Relaxed crystal structures

KCaNb2O6 (Cmmm), relaxed in r2SCAN+rVV10:
{"group": "Cmmm", "cell": {"a": 7.883, "b": 7.981, "c": 3.991}, "sites": [["K", "2a", 0, 0, 0], ["Ca", "2b", 0.5, 0, 0], ["Nb", "4f", 0.25, 0.25, 0.5], ["O", "4e", 0.25, 0.25, 0], ["O", "4h", 0.2921, 0, 0.5], ["O", "4j", 0, 0.2263, 0.5]]}

KPt6TlB2 (P6/mmm), relaxed in r2SCAN+rVV10:
{"group": "P6/mmm", "cell": {"a": 5.591, "c": 5.675}, "sites": [["K", "1a", 0, 0, 0], ["Pt", "6i", 0.5, 0, 0.2573], ["Tl", "1b", 0, 0, 0.5], ["B", "2c", "1/3", "2/3", 0]]}

KSrTa2O6 (P4/mmm), relaxed in r2SCAN+rVV10:
{"group": "P4/mmm", "cell": {"a": 4.003, "c": 7.989}, "sites": [["K", "1a", 0, 0, 0], ["Sr", "1b", 0, 0, 0.5], ["Ta", "2h", 0.5, 0.5, 0.2477], ["O", "1c", 0.5, 0.5, 0], ["O", "1d", 0.5, 0.5, 0.5], ["O", "4i", 0, 0.5, 0.2599]]}

KSrTa2O6 (P4/mmm), relaxed in PBEsol:
{"group": "P4/mmm", "cell": {"a": 5.661, "c": 3.997}, "sites": [["K", "1a", 0, 0, 0], ["Sr", "1c", 0.5, 0.5, 0], ["Ta", "2e", 0, 0.5, 0.5], ["O", "2f", 0, 0.5, 0], ["O", "4k", 0.257, 0.257, 0.5]]}

KSrTa2O6 (P4/mmm), relaxed in PBEsol:
{"group": "P4/mmm", "cell": {"a": 4.003, "c": 7.988}, "sites": [["K", "1a", 0, 0, 0], ["Sr", "1b", 0, 0, 0.5], ["Ta", "2h", 0.5, 0.5, 0.2482], ["O", "1c", 0.5, 0.5, 0], ["O", "1d", 0.5, 0.5, 0.5], ["O", "4i", 0, 0.5, 0.2603]]}

KSrNb2O6 (P4/mmm), relaxed in r2SCAN+rVV10:
{"group": "P4/mmm", "cell": {"a": 5.668, "c": 4.004}, "sites": [["K", "1a", 0, 0, 0], ["Sr", "1c", 0.5, 0.5, 0], ["Nb", "2e", 0, 0.5, 0.5], ["O", "2f", 0, 0.5, 0], ["O", "4k", 0.2572, 0.2572, 0.5]]}

KBaTa2O6 (Fm-3m), relaxed in r2SCAN+rVV10:
{"group": "Fm-3m", "cell": {"a": 8.064}, "sites": [["K", "4a", 0, 0, 0], ["Ba", "4b", 0.5, 0.5, 0.5], ["Ta", "8c", 0.25, 0.25, 0.25], ["O", "24d", 0, 0.25, 0.25]]}

KCaPt6B2 (P6/mmm), relaxed in r2SCAN+rVV10:
{"group": "P6/mmm", "cell": {"a": 5.604, "c": 5.633}, "sites": [["K", "1a", 0, 0, 0], ["Ca", "1b", 0, 0, 0.5], ["Pt", "6i", 0.5, 0, 0.2573], ["B", "2c", "1/3", "2/3", 0]]}
